Relaxed structures from a DFT study of these cases:
- bulk wurtzite Al0.67Sc0.33N; ordered alloy with zigzag chains of the rarer cation, stress-free
- bulk bcc W; stress-free
- a shorted capacitor of wurtzite Al0.67Sc0.33N (0001) between W(110) electrodes; 6 cation planes thick, ordered alloy with zigzag chains of the rarer cation, bcc W strained to fit the film, abrupt single-domain model

They can include metastable forms, forms that only their symmetry keeps from distorting, and reference structures, such as a clean host or a free molecule. Many lattices were held, and may come from another functional. Learned potentials proposed many of the starting structures, and made any amorphous part.

An electrode's bulk crystal (W), relaxed in r2SCAN+rVV10 with the lattice free:
{"group": "Im-3m", "cell": {"a": 3.153}, "sites": [["W", "2a", 0, 0, 0]]}

A periodic stack of film and electrode (36 Al, 54 N, 18 Sc and 60 W atoms), relaxed in r2SCAN+rVV10 with its third lattice vector free:
168
Lattice="5.6364 0 0 -2.8182 14.7152 0 -1.6476 -2.8919 26.6029" pbc="T T T"
Al 0.047 6.56 0.002
N 2.982 1.849 1.752
N 0.15 3.049 1.783
N 2.881 8.032 1.807
N 2.825 11.502 1.827
N -0.017 12.903 1.818
N 0.123 6.694 1.876
N 5.455 -0.054 1.973
N -0.169 9.818 2.035
N 2.671 4.917 2.086
Sc 1.917 0.028 2.266
Sc -0.851 4.88 2.298
Al 4.717 1.644 2.422
Al 1.9 3.221 2.444
Al -0.962 8.128 2.431
Al 1.794 12.995 2.406
Al 1.876 6.589 2.491
Sc 1.886 9.762 2.46
Al -1.025 11.467 2.466
N 4.606 1.75 4.29
N 1.789 3.087 4.302
N -1.054 8.021 4.313
N -1.081 11.573 4.333
N 1.748 12.901 4.292
N 2.004 -0.014 4.437
N 1.791 6.689 4.354
N -0.784 4.882 4.482
N 1.986 9.788 4.561
Sc -0.077 -0.037 4.825
Sc 2.758 4.882 4.81
Al 2.823 1.645 4.911
Al 0.008 3.195 4.912
Al -0.002 6.575 4.919
Sc -0.109 9.801 4.887
Al -0.027 13.024 4.91
Al 2.822 8.119 4.974
Al 2.787 11.478 4.956
N 2.886 1.75 6.782
N 0.068 3.092 6.784
N 0.069 6.683 6.799
N 2.898 8.027 6.837
N -2.758 11.573 6.826
N 0.056 12.92 6.795
N -0.168 -0.022 6.991
N 2.658 4.877 6.978
N -0.164 9.803 7.014
Sc -0.88 4.884 7.308
Sc 1.924 -0.017 7.352
Al 4.655 1.665 7.414
Al 1.843 3.191 7.4
Al 1.854 6.568 7.4
Al -0.961 8.121 7.444
Sc 1.918 9.798 7.381
Al -0.977 11.478 7.441
Al 1.834 13.014 7.424
N -1.082 1.781 9.294
N 1.746 3.081 9.278
N 1.784 6.674 9.269
N -1.034 8.03 9.315
N -1.045 11.565 9.318
N 1.765 12.903 9.297
N -0.796 4.889 9.448
N 2.007 -0.027 9.49
N 2 9.802 9.551
Sc -0.103 -0.009 9.79
Sc 2.739 4.872 9.759
Al 2.783 1.662 9.936
Al -0.021 3.206 9.91
Al 0.01 6.566 9.884
Al 2.816 8.099 9.922
Sc -0.087 9.797 9.905
Al -0.004 13.012 9.927
Al -2.816 11.491 9.95
N 0.103 6.665 11.748
N 2.823 1.771 11.833
N 0.038 3.101 11.812
N 2.911 7.974 11.791
N -2.708 11.614 11.843
N 0.081 12.898 11.798
N -0.237 -0.003 11.869
N 2.664 4.862 11.859
N -0.153 9.784 12.09
Sc -0.902 4.914 12.318
Sc 1.856 -0.048 12.375
Al -1.024 1.637 12.407
Al 1.819 3.267 12.435
Al 1.884 6.494 12.402
Al -0.942 8.079 12.436
Sc 1.975 9.776 12.375
Al 1.853 13.061 12.431
Al -0.928 11.478 12.489
W -0.251 9.752 14.789
W -1.102 -0.021 14.924
W 2.67 2.348 15.007
W -0.162 2.463 15.003
W -2.158 4.908 15.031
W -2.143 12.24 14.99
W 0.67 12.286 14.995
W 0.734 4.929 15.073
W -1.186 7.318 15.07
W 1.631 7.371 15.052
W -3.053 9.771 15.141
W 1.678 -0.054 15.158
W 2.613 -1.259 17.23
W -0.245 -1.25 17.222
W 0.719 1.208 17.241
W 3.562 1.212 17.241
W -1.148 3.648 17.228
W 1.672 3.651 17.241
W -0.215 6.102 17.248
W -2.092 8.564 17.242
W 0.701 8.565 17.237
W -1.158 11.015 17.211
W 1.621 11.011 17.204
W 2.608 6.092 17.261
W -2.106 12.236 19.448
W -1.158 -0.025 19.492
W 1.644 -0.015 19.48
W -0.219 2.432 19.505
W 2.61 2.426 19.481
W -2.087 4.877 19.486
W 0.736 4.868 19.489
W -1.148 7.33 19.478
W 1.666 7.333 19.489
W -3.042 9.789 19.463
W -0.226 9.789 19.461
W 0.716 12.241 19.47
W -0.247 -1.247 21.747
W 2.545 -1.241 21.684
W 0.716 1.201 21.748
W -1.161 3.639 21.736
W 1.68 3.655 21.744
W -0.211 6.102 21.71
W 2.621 6.111 21.739
W -2.064 8.571 21.701
W 0.766 8.562 21.71
W -1.181 11.019 21.673
W 1.646 11.009 21.678
W 3.518 1.193 21.753
W 3.376 -2.356 23.797
W 0.697 4.847 23.848
W -0.953 7.3 23.831
W -1.148 -0.053 23.945
W -0.238 2.491 23.917
W -2.976 9.698 23.873
W 1.532 -0.069 24.045
W 2.685 2.352 23.981
W 1.703 7.338 23.996
W -0.175 9.883 23.999
W -2.249 12.087 24.038
W -2.222 4.917 24.052
N 3.012 -1.004 25.605
N 0.143 0.24 25.792
N 0.148 3.785 25.814
N -2.902 8.744 25.835
N 0.345 6.871 25.884
N -0.011 9.934 26.046
N -2.614 5.123 26.094
N 0.403 -2.829 26.248
N -2.468 2.039 26.383
Sc 1.106 11.722 26.37
Al 1.208 -1.19 26.517
Al -1.626 0.385 26.546
Sc 1.124 2.03 26.506
Al 1.193 5.227 26.545
Sc -1.773 6.969 26.469
Al -1.766 10.142 26.535
Al 1.034 8.531 26.566
